Relaxed structures from a DFT study of MoCp2Cl adsorbed on Mo(110)

They can include metastable forms and reference structures, such as a clean host or a free molecule. Learned potentials proposed many of the starting structures, and made any amorphous part.

A slab (C10ClH10Mo101), relaxed in rev-vdW-DF2 with the first 50 atoms held:
122
Lattice="13.6343 0 0 -4.5448 12.8545 0 0 0 25" pbc="T T F"
Mo 0 0 6
Mo 2.727 0 6
Mo 5.454 0 6
Mo 8.181 0 6
Mo 10.907 0 6
Mo -0.909 2.571 6
Mo 1.818 2.571 6
Mo 4.545 2.571 6
Mo 7.272 2.571 6
Mo 9.998 2.571 6
Mo -1.818 5.142 6
Mo 0.909 5.142 6
Mo 3.636 5.142 6
Mo 6.363 5.142 6
Mo 9.089 5.142 6
Mo -2.727 7.713 6
Mo 0 7.713 6
Mo 2.727 7.713 6
Mo 5.454 7.713 6
Mo 8.181 7.713 6
Mo -3.636 10.284 6
Mo -0.909 10.284 6
Mo 1.818 10.284 6
Mo 4.545 10.284 6
Mo 7.272 10.284 6
Mo 0.909 1.286 8.226
Mo 3.636 1.286 8.226
Mo 6.363 1.286 8.226
Mo 9.089 1.286 8.226
Mo 11.816 1.286 8.226
Mo 0 3.856 8.226
Mo 2.727 3.856 8.226
Mo 5.454 3.856 8.226
Mo 8.181 3.856 8.226
Mo 10.907 3.856 8.226
Mo -0.909 6.427 8.226
Mo 1.818 6.427 8.226
Mo 4.545 6.427 8.226
Mo 7.272 6.427 8.226
Mo 9.999 6.427 8.226
Mo -1.818 8.998 8.226
Mo 0.909 8.998 8.226
Mo 3.636 8.998 8.226
Mo 6.363 8.998 8.226
Mo 9.089 8.998 8.226
Mo -2.727 11.569 8.226
Mo 0 11.569 8.226
Mo 2.727 11.569 8.226
Mo 5.454 11.569 8.226
Mo 8.181 11.569 8.226
Mo 9.994 2.545 10.431
Mo 1.817 2.572 10.446
Mo 0.915 5.133 10.442
Mo 6.366 5.149 10.447
Mo -0.896 10.281 10.438
Mo 4.562 10.291 10.446
Mo 7.269 10.281 10.436
Mo -1.817 12.849 10.445
Mo 6.366 12.844 10.443
Mo 13.619 0 10.463
Mo 4.548 2.569 10.452
Mo 7.266 2.577 10.453
Mo 12.714 2.574 10.474
Mo 3.633 5.141 10.462
Mo 9.094 5.136 10.451
Mo 11.804 5.148 10.479
Mo -2.726 7.709 10.466
Mo 0.01 7.73 10.462
Mo 2.729 7.711 10.468
Mo 5.453 7.722 10.459
Mo 8.195 7.706 10.461
Mo -3.626 10.268 10.466
Mo 1.832 10.279 10.472
Mo 3.631 12.848 10.46
Mo 0.906 12.852 10.453
Mo 0.958 1.256 12.574
Mo 3.652 1.287 12.593
Mo 6.351 1.287 12.609
Mo 9.062 1.282 12.556
Mo 5.451 3.837 12.603
Mo 10.829 3.818 12.628
Mo 2.736 3.859 12.579
Mo 8.154 3.859 12.582
Mo -0.857 6.437 12.621
Mo 1.886 6.433 12.626
Mo 4.613 6.382 12.587
Mo 7.273 6.422 12.581
Mo 0.862 9.048 12.616
Mo 3.675 8.996 12.636
Mo 6.361 9.004 12.589
Mo 9.031 9.028 12.593
Mo -2.683 11.564 12.554
Mo 0.017 11.577 12.594
Mo 2.725 11.588 12.582
Mo 5.478 11.585 12.585
Mo 8.189 11.593 12.617
Mo 11.809 1.335 12.714
Mo 0.03 3.898 12.67
Mo -1.791 8.948 12.712
Mo 10.036 6.44 12.784
H 13.144 0.367 13.733
C 11.815 2.766 14.504
C 10.16 8.209 14.464
H 0.492 3.018 14.589
Mo 11.768 5.067 14.644
Cl 2.16 8.14 14.557
H 9.209 8.795 14.675
C -2.233 8.879 14.932
C -0.528 3.294 14.986
C 10.162 6.83 15.12
H -2.149 9.964 15.065
H 9.21 6.442 15.495
H 9.823 2.809 15.559
C 10.882 3.061 15.577
C -1.528 7.986 15.762
C -2.287 6.81 15.994
C -0.701 3.845 16.296
H -0.599 8.23 16.278
C 11.564 3.693 16.649
H 0.082 4.282 16.913
H 11.386 6.314 16.964
H 11.107 4.029 17.578

A slab (C10ClH10Mo101), relaxed in rev-vdW-DF2 with the first 50 atoms held:
122
Lattice="13.6343 0 0 -4.5448 12.8545 0 0 0 25" pbc="T T F"
Mo 0 0 6
Mo 2.727 0 6
Mo 5.454 0 6
Mo 8.181 0 6
Mo 10.907 0 6
Mo -0.909 2.571 6
Mo 1.818 2.571 6
Mo 4.545 2.571 6
Mo 7.272 2.571 6
Mo 9.998 2.571 6
Mo -1.818 5.142 6
Mo 0.909 5.142 6
Mo 3.636 5.142 6
Mo 6.363 5.142 6
Mo 9.089 5.142 6
Mo -2.727 7.713 6
Mo 0 7.713 6
Mo 2.727 7.713 6
Mo 5.454 7.713 6
Mo 8.181 7.713 6
Mo -3.636 10.284 6
Mo -0.909 10.284 6
Mo 1.818 10.284 6
Mo 4.545 10.284 6
Mo 7.272 10.284 6
Mo 0.909 1.286 8.226
Mo 3.636 1.286 8.226
Mo 6.363 1.286 8.226
Mo 9.089 1.286 8.226
Mo 11.816 1.286 8.226
Mo 0 3.856 8.226
Mo 2.727 3.856 8.226
Mo 5.454 3.856 8.226
Mo 8.181 3.856 8.226
Mo 10.907 3.856 8.226
Mo -0.909 6.427 8.226
Mo 1.818 6.427 8.226
Mo 4.545 6.427 8.226
Mo 7.272 6.427 8.226
Mo 9.999 6.427 8.226
Mo -1.818 8.998 8.226
Mo 0.909 8.998 8.226
Mo 3.636 8.998 8.226
Mo 6.363 8.998 8.226
Mo 9.089 8.998 8.226
Mo -2.727 11.569 8.226
Mo 0 11.569 8.226
Mo 2.727 11.569 8.226
Mo 5.454 11.569 8.226
Mo 8.181 11.569 8.226
Mo 4.555 2.582 10.425
Mo 7.28 2.57 10.45
Mo -1.819 5.142 10.449
Mo -2.717 7.704 10.449
Mo 7.249 10.271 10.413
Mo 9.99 10.274 10.442
Mo 0.012 0.016 10.481
Mo 2.718 0.009 10.485
Mo 5.447 0.004 10.459
Mo 8.181 0 10.455
Mo 10.91 0 10.458
Mo -0.876 2.569 10.452
Mo 1.84 2.575 10.452
Mo 10.017 2.561 10.465
Mo 0.903 5.144 10.462
Mo 3.626 5.147 10.457
Mo 6.365 5.146 10.46
Mo 9.09 5.143 10.452
Mo -0.01 7.72 10.46
Mo 2.725 7.718 10.458
Mo 5.445 7.712 10.461
Mo 8.183 7.708 10.458
Mo -0.93 10.29 10.473
Mo 1.81 10.288 10.453
Mo 4.538 10.296 10.461
Mo 9.06 8.943 12.531
Mo 6.382 1.3 12.576
Mo 9.06 1.31 12.593
Mo 0 3.879 12.568
Mo 2.716 3.859 12.568
Mo 5.451 3.865 12.562
Mo 8.178 3.87 12.602
Mo 10.902 3.877 12.585
Mo -0.917 6.445 12.599
Mo 1.823 6.445 12.601
Mo 4.529 6.428 12.605
Mo 7.257 6.4 12.603
Mo 10.003 6.413 12.596
Mo 0.923 9.013 12.586
Mo 3.634 9.01 12.602
Mo 6.337 8.959 12.561
Mo 8.116 11.511 12.572
Mo 0.011 11.631 12.648
Mo 2.723 11.575 12.595
Mo 5.447 11.597 12.619
Mo 3.649 1.301 12.661
Mo 11.808 1.355 12.733
Mo -1.755 8.997 12.655
Mo -2.78 11.526 12.667
Mo 0.929 1.232 12.781
C 0.41 0.011 14.744
C -0.41 1.268 14.747
C 8.514 11.728 14.72
C 7.177 12.309 14.67
Mo -1.706 12.814 14.78
C 11.805 0.911 14.856
Cl -2.153 10.279 14.854
H 6.3 11.753 15.041
H -0.044 2.166 15.25
H 4.394 2.615 15.159
H 8.719 10.808 15.272
H 5.87 0.361 15.476
H 11.106 1.457 15.492
C 4.078 1.713 15.676
H -3.487 12.764 15.675
C 4.877 0.541 15.88
C 2.861 1.557 16.415
H 2.077 2.304 16.512
C -0.39 12.518 16.725
H -0.07 11.522 17.024
C 2.921 0.284 17.078
H -2.377 12.722 17.743

A slab (C10ClH10Mo101), relaxed in rev-vdW-DF2 with the first 50 atoms held:
122
Lattice="13.6343 0 0 -4.5448 12.8545 0 0 0 25" pbc="T T F"
Mo 0 0 6
Mo 2.727 0 6
Mo 5.454 0 6
Mo 8.181 0 6
Mo 10.907 0 6
Mo -0.909 2.571 6
Mo 1.818 2.571 6
Mo 4.545 2.571 6
Mo 7.272 2.571 6
Mo 9.998 2.571 6
Mo -1.818 5.142 6
Mo 0.909 5.142 6
Mo 3.636 5.142 6
Mo 6.363 5.142 6
Mo 9.089 5.142 6
Mo -2.727 7.713 6
Mo 0 7.713 6
Mo 2.727 7.713 6
Mo 5.454 7.713 6
Mo 8.181 7.713 6
Mo -3.636 10.284 6
Mo -0.909 10.284 6
Mo 1.818 10.284 6
Mo 4.545 10.284 6
Mo 7.272 10.284 6
Mo 0.909 1.286 8.226
Mo 3.636 1.286 8.226
Mo 6.363 1.286 8.226
Mo 9.089 1.286 8.226
Mo 11.816 1.286 8.226
Mo 0 3.856 8.226
Mo 2.727 3.856 8.226
Mo 5.454 3.856 8.226
Mo 8.181 3.856 8.226
Mo 10.907 3.856 8.226
Mo -0.909 6.427 8.226
Mo 1.818 6.427 8.226
Mo 4.545 6.427 8.226
Mo 7.272 6.427 8.226
Mo 9.999 6.427 8.226
Mo -1.818 8.998 8.226
Mo 0.909 8.998 8.226
Mo 3.636 8.998 8.226
Mo 6.363 8.998 8.226
Mo 9.089 8.998 8.226
Mo -2.727 11.569 8.226
Mo 0 11.569 8.226
Mo 2.727 11.569 8.226
Mo 5.454 11.569 8.226
Mo 8.181 11.569 8.226
Mo 1.796 2.541 10.439
Mo 10.007 2.571 10.449
Mo 9.079 5.146 10.449
Mo 3.642 5.151 10.442
Mo 10.898 7.72 10.437
Mo -0.911 10.292 10.449
Mo 1.825 10.275 10.449
Mo 3.646 12.848 10.436
Mo 2.721 0 10.45
Mo 5.444 0.011 10.461
Mo 10.911 0.001 10.46
Mo -0.907 2.566 10.45
Mo 4.539 2.57 10.472
Mo 7.266 2.579 10.452
Mo -1.804 5.136 10.461
Mo 0.91 5.137 10.472
Mo 6.346 5.159 10.466
Mo 0.01 7.71 10.453
Mo 2.748 7.703 10.466
Mo 5.461 7.723 10.46
Mo 8.183 7.709 10.457
Mo -3.636 10.287 10.46
Mo 4.54 10.285 10.456
Mo 7.27 10.282 10.47
Mo 9.081 12.843 10.461
Mo 0.908 1.284 12.576
Mo 6.455 1.257 12.577
Mo 9.11 1.289 12.592
Mo 11.818 1.288 12.593
Mo 2.695 3.811 12.63
Mo 8.189 3.864 12.571
Mo 10.89 3.856 12.563
Mo 7.301 6.407 12.595
Mo 9.995 6.444 12.593
Mo -0.966 6.505 12.578
Mo -1.821 9.019 12.592
Mo 0.913 9.009 12.572
Mo 3.607 9.02 12.594
Mo 6.375 9.017 12.551
Mo 9.108 9.004 12.603
Mo -2.725 11.572 12.593
Mo 0.005 11.553 12.563
Mo 2.744 11.571 12.593
Mo 5.453 11.588 12.603
Mo 8.183 11.573 12.596
Mo 3.635 1.283 12.746
Mo 5.451 3.83 12.732
Mo -0.002 3.854 12.745
Mo 1.795 6.417 12.735
Mo 4.549 6.435 12.687
C 5.406 2.05 14.447
C 0.13 5.778 14.448
H 6.411 1.53 14.625
Mo 3.454 4.884 14.598
H -0.694 6.553 14.627
C 4.25 1.302 14.997
C -0.193 4.437 14.993
H 4.231 0.211 15.08
C 5.343 3.428 15.077
H -1.217 4.06 15.078
C 1.45 6.174 15.081
Cl 4.898 6.906 15.116
H 6.276 3.94 15.342
H 1.622 7.222 15.353
C 3.598 2.118 15.937
C 0.796 4.086 15.927
C 4.255 3.365 16.058
C 1.754 5.119 16.054
H 0.769 3.182 16.537
H 2.76 1.792 16.553
H 4.224 3.969 16.968
H 2.332 5.285 16.967

A slab (C10ClH10Mo101), relaxed in rev-vdW-DF2 with the first 50 atoms held:
122
Lattice="13.6343 0 0 -4.5448 12.8545 0 0 0 25" pbc="T T F"
Mo 0 0 6
Mo 2.727 0 6
Mo 5.454 0 6
Mo 8.181 0 6
Mo 10.907 0 6
Mo -0.909 2.571 6
Mo 1.818 2.571 6
Mo 4.545 2.571 6
Mo 7.272 2.571 6
Mo 9.998 2.571 6
Mo -1.818 5.142 6
Mo 0.909 5.142 6
Mo 3.636 5.142 6
Mo 6.363 5.142 6
Mo 9.089 5.142 6
Mo -2.727 7.713 6
Mo 0 7.713 6
Mo 2.727 7.713 6
Mo 5.454 7.713 6
Mo 8.181 7.713 6
Mo -3.636 10.284 6
Mo -0.909 10.284 6
Mo 1.818 10.284 6
Mo 4.545 10.284 6
Mo 7.272 10.284 6
Mo 0.909 1.286 8.226
Mo 3.636 1.286 8.226
Mo 6.363 1.286 8.226
Mo 9.089 1.286 8.226
Mo 11.816 1.286 8.226
Mo 0 3.856 8.226
Mo 2.727 3.856 8.226
Mo 5.454 3.856 8.226
Mo 8.181 3.856 8.226
Mo 10.907 3.856 8.226
Mo -0.909 6.427 8.226
Mo 1.818 6.427 8.226
Mo 4.545 6.427 8.226
Mo 7.272 6.427 8.226
Mo 9.999 6.427 8.226
Mo -1.818 8.998 8.226
Mo 0.909 8.998 8.226
Mo 3.636 8.998 8.226
Mo 6.363 8.998 8.226
Mo 9.089 8.998 8.226
Mo -2.727 11.569 8.226
Mo 0 11.569 8.226
Mo 2.727 11.569 8.226
Mo 5.454 11.569 8.226
Mo 8.181 11.569 8.226
Mo 1.825 2.597 10.427
Mo 7.274 2.569 10.444
Mo -0.001 7.708 10.447
Mo -0.924 10.286 10.447
Mo 1.821 10.28 10.44
Mo 4.521 10.258 10.421
Mo 0.912 12.853 10.441
Mo 2.709 0.004 10.461
Mo -0.885 2.577 10.453
Mo 4.548 2.563 10.452
Mo 10.017 2.557 10.463
Mo -1.817 5.139 10.461
Mo 0.905 5.149 10.461
Mo 3.644 5.145 10.469
Mo 6.366 5.139 10.457
Mo 9.09 5.143 10.452
Mo 2.721 7.703 10.462
Mo 5.458 7.706 10.459
Mo 8.188 7.721 10.457
Mo 10.905 7.716 10.459
Mo 7.26 10.289 10.458
Mo 9.97 10.307 10.495
Mo 6.372 12.836 10.463
Mo 9.086 12.841 10.509
Mo 3.638 12.852 10.451
Mo 0.028 11.558 12.537
Mo 3.701 1.272 12.565
Mo 6.369 1.287 12.599
Mo 9.044 1.32 12.611
Mo 1.007 1.366 12.602
Mo -0.047 3.885 12.625
Mo 2.767 3.876 12.562
Mo 5.476 3.859 12.598
Mo 8.185 3.855 12.594
Mo 10.908 3.857 12.592
Mo -0.902 6.433 12.604
Mo 1.815 6.449 12.596
Mo 4.553 6.441 12.603
Mo 7.277 6.416 12.605
Mo 9.993 6.428 12.594
Mo -1.816 8.972 12.558
Mo 0.902 9.002 12.586
Mo 3.625 8.992 12.577
Mo 6.379 8.961 12.576
Mo 9.059 9.006 12.598
Mo 5.442 11.508 12.569
Mo 2.726 11.563 12.574
Mo 11.821 1.304 12.716
Mo -2.748 11.586 12.752
Mo 8.127 11.562 12.855
C 10.389 0.619 14.374
H -1.71 10.913 14.441
C 6.333 12.049 14.532
H 9.29 0.828 14.608
Cl 0.821 2.777 14.776
Mo 0.551 0.161 14.86
H 5.6 11.292 14.895
C 11.355 1.477 15.045
H 3.561 0.6 15.219
C -2.28 11.604 15.155
H 11.095 2.487 15.365
C 7.548 12.115 15.392
C 2.73 0.027 15.633
C 12.266 0.642 15.829
H 9.83 10.187 15.987
C -3.285 11.139 16.068
H 7.714 11.277 16.069
C 1.965 0.357 16.792
H 12.48 0.916 16.866
C -3.462 12.139 17.062
H 2.036 1.284 17.357
H -4.196 12.111 17.865

A slab (C10ClH10Mo101), relaxed in rev-vdW-DF2 with the first 50 atoms held:
122
Lattice="13.6343 0 0 -4.5448 12.8545 0 0 0 25" pbc="T T F"
Mo 0 0 6
Mo 2.727 0 6
Mo 5.454 0 6
Mo 8.181 0 6
Mo 10.907 0 6
Mo -0.909 2.571 6
Mo 1.818 2.571 6
Mo 4.545 2.571 6
Mo 7.272 2.571 6
Mo 9.998 2.571 6
Mo -1.818 5.142 6
Mo 0.909 5.142 6
Mo 3.636 5.142 6
Mo 6.363 5.142 6
Mo 9.089 5.142 6
Mo -2.727 7.713 6
Mo 0 7.713 6
Mo 2.727 7.713 6
Mo 5.454 7.713 6
Mo 8.181 7.713 6
Mo -3.636 10.284 6
Mo -0.909 10.284 6
Mo 1.818 10.284 6
Mo 4.545 10.284 6
Mo 7.272 10.284 6
Mo 0.909 1.286 8.226
Mo 3.636 1.286 8.226
Mo 6.363 1.286 8.226
Mo 9.089 1.286 8.226
Mo 11.816 1.286 8.226
Mo 0 3.856 8.226
Mo 2.727 3.856 8.226
Mo 5.454 3.856 8.226
Mo 8.181 3.856 8.226
Mo 10.907 3.856 8.226
Mo -0.909 6.427 8.226
Mo 1.818 6.427 8.226
Mo 4.545 6.427 8.226
Mo 7.272 6.427 8.226
Mo 9.999 6.427 8.226
Mo -1.818 8.998 8.226
Mo 0.909 8.998 8.226
Mo 3.636 8.998 8.226
Mo 6.363 8.998 8.226
Mo 9.089 8.998 8.226
Mo -2.727 11.569 8.226
Mo 0 11.569 8.226
Mo 2.727 11.569 8.226
Mo 5.454 11.569 8.226
Mo 8.181 11.569 8.226
Mo 0.018 0.022 10.422
Mo 7.279 2.565 10.446
Mo 3.634 5.13 10.442
Mo 0.003 7.718 10.45
Mo 5.467 7.702 10.436
Mo 10.905 7.709 10.447
Mo 1.817 10.289 10.447
Mo 1.825 2.584 10.464
Mo 4.55 2.561 10.463
Mo 9.995 2.569 10.457
Mo 12.718 2.574 10.46
Mo 0.906 5.15 10.459
Mo 6.351 5.134 10.453
Mo 11.81 5.139 10.454
Mo 9.076 5.154 10.464
Mo 2.743 7.71 10.466
Mo 8.171 7.727 10.485
Mo -0.914 10.285 10.454
Mo 4.566 10.274 10.477
Mo 7.268 10.289 10.457
Mo 9.992 10.283 10.458
Mo 3.647 12.843 10.46
Mo -1.814 12.852 10.459
Mo 0.912 12.851 10.455
Mo 6.371 12.851 10.457
Mo 0.911 1.302 12.562
Mo 3.636 1.272 12.598
Mo 6.372 1.275 12.589
Mo 9.095 1.286 12.587
Mo 11.827 1.307 12.585
Mo 5.46 3.807 12.574
Mo 8.192 3.843 12.585
Mo -0.011 3.866 12.6
Mo 2.726 3.856 12.577
Mo 10.916 3.859 12.603
Mo -0.918 6.428 12.602
Mo 1.791 6.418 12.584
Mo 10.011 6.421 12.59
Mo -1.824 8.986 12.578
Mo 0.899 8.989 12.59
Mo 3.582 9.023 12.59
Mo 9.087 8.986 12.636
Mo -2.728 11.563 12.604
Mo 0.003 11.562 12.592
Mo 2.709 11.568 12.59
Mo 8.204 11.611 12.613
Mo 4.553 6.427 12.67
Mo 7.28 6.364 12.717
Mo 6.371 8.979 12.708
Mo 5.467 11.566 12.712
C 4.762 8.115 14.489
C 4.54 6.695 14.824
C 6.209 8.447 14.842
H 3.98 8.839 14.82
Mo 7.486 10.455 14.78
H -3.143 11.574 14.83
C 5.849 6.081 14.88
C 6.872 7.105 14.863
Cl 5.296 11.602 15.162
H 6.014 5.069 15.255
H 3.669 6.316 15.356
H 7.835 6.963 15.36
C 9.612 11.17 15.36
H 10.105 8.968 15.502
H 6.226 8.997 15.817
C 9.467 9.802 15.793
H 13.115 0.202 16.005
C 8.681 11.979 16.09
C 8.468 9.794 16.814
C 7.981 11.115 16.986
H 8.111 8.911 17.341
H 7.184 11.415 17.662

A slab (C10ClH10Mo101), relaxed in rev-vdW-DF2 with the first 50 atoms held:
122
Lattice="13.6343 0 0 -4.5448 12.8545 0 0 0 25" pbc="T T F"
Mo 0 0 6
Mo 2.727 0 6
Mo 5.454 0 6
Mo 8.181 0 6
Mo 10.907 0 6
Mo -0.909 2.571 6
Mo 1.818 2.571 6
Mo 4.545 2.571 6
Mo 7.272 2.571 6
Mo 9.998 2.571 6
Mo -1.818 5.142 6
Mo 0.909 5.142 6
Mo 3.636 5.142 6
Mo 6.363 5.142 6
Mo 9.089 5.142 6
Mo -2.727 7.713 6
Mo 0 7.713 6
Mo 2.727 7.713 6
Mo 5.454 7.713 6
Mo 8.181 7.713 6
Mo -3.636 10.284 6
Mo -0.909 10.284 6
Mo 1.818 10.284 6
Mo 4.545 10.284 6
Mo 7.272 10.284 6
Mo 0.909 1.286 8.226
Mo 3.636 1.286 8.226
Mo 6.363 1.286 8.226
Mo 9.089 1.286 8.226
Mo 11.816 1.286 8.226
Mo 0 3.856 8.226
Mo 2.727 3.856 8.226
Mo 5.454 3.856 8.226
Mo 8.181 3.856 8.226
Mo 10.907 3.856 8.226
Mo -0.909 6.427 8.226
Mo 1.818 6.427 8.226
Mo 4.545 6.427 8.226
Mo 7.272 6.427 8.226
Mo 9.999 6.427 8.226
Mo -1.818 8.998 8.226
Mo 0.909 8.998 8.226
Mo 3.636 8.998 8.226
Mo 6.363 8.998 8.226
Mo 9.089 8.998 8.226
Mo -2.727 11.569 8.226
Mo 0 11.569 8.226
Mo 2.727 11.569 8.226
Mo 5.454 11.569 8.226
Mo 8.181 11.569 8.226
Mo 9.993 2.547 10.43
Mo 7.27 2.572 10.449
Mo -1.793 5.143 10.446
Mo 6.372 5.137 10.441
Mo 3.647 5.165 10.438
Mo 0.006 7.715 10.449
Mo 9.075 12.84 10.432
Mo 2.717 0.012 10.468
Mo 5.436 0.009 10.46
Mo 1.812 2.579 10.488
Mo 4.53 2.574 10.462
Mo 12.719 2.557 10.48
Mo 9.104 5.14 10.457
Mo 0.921 5.154 10.454
Mo -2.726 7.711 10.457
Mo 2.727 7.727 10.453
Mo 5.459 7.715 10.469
Mo 8.187 7.709 10.455
Mo -3.632 10.285 10.457
Mo -0.91 10.276 10.454
Mo 1.815 10.282 10.455
Mo 4.544 10.286 10.466
Mo 7.268 10.273 10.464
Mo 3.631 12.849 10.458
Mo 6.365 12.844 10.462
Mo 4.596 6.45 12.548
Mo 6.339 1.283 12.581
Mo 9.053 1.259 12.554
Mo 11.837 1.263 12.625
Mo 8.16 3.848 12.592
Mo 10.828 3.806 12.643
Mo 2.848 3.922 12.632
Mo 5.505 3.856 12.582
Mo -0.939 6.368 12.634
Mo 7.3 6.424 12.598
Mo 9.991 6.434 12.621
Mo 1.807 6.463 12.608
Mo -1.81 8.984 12.585
Mo 0.903 8.984 12.592
Mo 3.632 9.03 12.594
Mo 6.372 9.007 12.604
Mo 9.101 8.981 12.605
Mo -2.742 11.545 12.578
Mo -0.007 11.556 12.569
Mo 2.711 11.565 12.598
Mo 5.46 11.561 12.603
Mo 8.179 11.558 12.589
Mo 0.886 1.227 12.656
Mo 0.024 3.841 12.733
Mo 3.576 1.306 12.753
C -0.784 5.179 14.611
C 11.342 5.29 14.559
H 4.141 0.591 14.667
Mo 1.778 2.717 14.713
C 11.878 3.002 14.666
C -0.454 3.721 14.837
C 10.786 3.951 14.806
Cl 2.442 5.292 14.798
H 11.779 1.965 15.034
H 10.841 6.15 15.035
C 3.358 1.193 15.223
H -0.207 5.902 15.198
H 9.862 3.769 15.355
H -2.881 12.554 15.423
C 2.111 0.645 15.721
H 0.089 3.514 15.801
H 4.533 3.001 15.869
C 3.649 2.38 15.986
C 1.645 1.512 16.746
C 2.579 2.575 16.912
H 0.71 1.395 17.291
H 2.484 3.403 17.61

A slab (C10ClH10Mo101), relaxed in rev-vdW-DF2 with the first 50 atoms held:
122
Lattice="13.6343 0 0 -4.5448 12.8545 0 0 0 25" pbc="T T F"
Mo 0 0 6
Mo 2.727 0 6
Mo 5.454 0 6
Mo 8.181 0 6
Mo 10.907 0 6
Mo -0.909 2.571 6
Mo 1.818 2.571 6
Mo 4.545 2.571 6
Mo 7.272 2.571 6
Mo 9.998 2.571 6
Mo -1.818 5.142 6
Mo 0.909 5.142 6
Mo 3.636 5.142 6
Mo 6.363 5.142 6
Mo 9.089 5.142 6
Mo -2.727 7.713 6
Mo 0 7.713 6
Mo 2.727 7.713 6
Mo 5.454 7.713 6
Mo 8.181 7.713 6
Mo -3.636 10.284 6
Mo -0.909 10.284 6
Mo 1.818 10.284 6
Mo 4.545 10.284 6
Mo 7.272 10.284 6
Mo 0.909 1.286 8.226
Mo 3.636 1.286 8.226
Mo 6.363 1.286 8.226
Mo 9.089 1.286 8.226
Mo 11.816 1.286 8.226
Mo 0 3.856 8.226
Mo 2.727 3.856 8.226
Mo 5.454 3.856 8.226
Mo 8.181 3.856 8.226
Mo 10.907 3.856 8.226
Mo -0.909 6.427 8.226
Mo 1.818 6.427 8.226
Mo 4.545 6.427 8.226
Mo 7.272 6.427 8.226
Mo 9.999 6.427 8.226
Mo -1.818 8.998 8.226
Mo 0.909 8.998 8.226
Mo 3.636 8.998 8.226
Mo 6.363 8.998 8.226
Mo 9.089 8.998 8.226
Mo -2.727 11.569 8.226
Mo 0 11.569 8.226
Mo 2.727 11.569 8.226
Mo 5.454 11.569 8.226
Mo 8.181 11.569 8.226
Mo -0.891 2.582 10.431
Mo 1.829 2.589 10.412
Mo 9.105 5.159 10.419
Mo 4.51 10.246 10.404
Mo 7.247 10.283 10.44
Mo 0.904 12.833 10.411
Mo 2.723 0.004 10.455
Mo 10.915 0.02 10.499
Mo 13.613 0.002 10.477
Mo 4.552 2.566 10.466
Mo 7.288 2.572 10.455
Mo 10.03 2.579 10.452
Mo 3.66 5.123 10.475
Mo 6.365 5.134 10.464
Mo -1.809 5.151 10.459
Mo 0.916 5.151 10.471
Mo -2.725 7.716 10.45
Mo -0.001 7.723 10.466
Mo 2.72 7.686 10.459
Mo 5.447 7.698 10.451
Mo 8.181 7.714 10.455
Mo -0.934 10.299 10.465
Mo 1.812 10.28 10.474
Mo 9.982 10.296 10.474
Mo 3.64 12.845 10.485
Mo 0.901 1.297 12.573
Mo 3.625 1.276 12.551
Mo 6.322 1.25 12.586
Mo 0.006 3.89 12.575
Mo 2.758 3.851 12.566
Mo 8.152 3.862 12.608
Mo 10.952 3.883 12.555
Mo -0.901 6.445 12.609
Mo 1.823 6.437 12.598
Mo 4.571 6.408 12.61
Mo 7.266 6.421 12.589
Mo 10.008 6.427 12.572
Mo 6.406 8.92 12.567
Mo -1.85 8.998 12.596
Mo 0.886 8.984 12.587
Mo 3.659 8.969 12.61
Mo 9.098 8.991 12.585
Mo 5.392 11.443 12.551
Mo -0.041 11.548 12.569
Mo 2.642 11.579 12.636
Mo -2.799 11.603 12.745
Mo 9.134 1.372 12.788
Mo 11.874 1.355 12.799
Mo 5.524 3.808 12.761
Mo 8.13 11.526 12.761
Mo 6.003 12.757 14.505
C 1.149 0.239 14.619
C 0.098 1.315 14.669
C 6.26 2.246 14.714
C 8.576 2.834 14.672
C 7.187 3.406 14.677
Cl 3.912 10.707 14.664
C -4.116 11.795 14.699
C 7.065 1.014 14.772
C 8.506 1.362 14.89
C 8.088 12.071 15.065
H 2.064 0.384 15.203
C 12.455 0.708 15.178
H 0.383 2.255 15.155
H 9.376 3.395 15.163
H -3.653 10.955 15.23
H 6.666 0.125 15.264
H 5.316 2.303 15.26
H 6.998 4.267 15.326
H 9.056 0.951 15.786
H 7.684 11.393 15.836
H 12.109 1.156 16.128
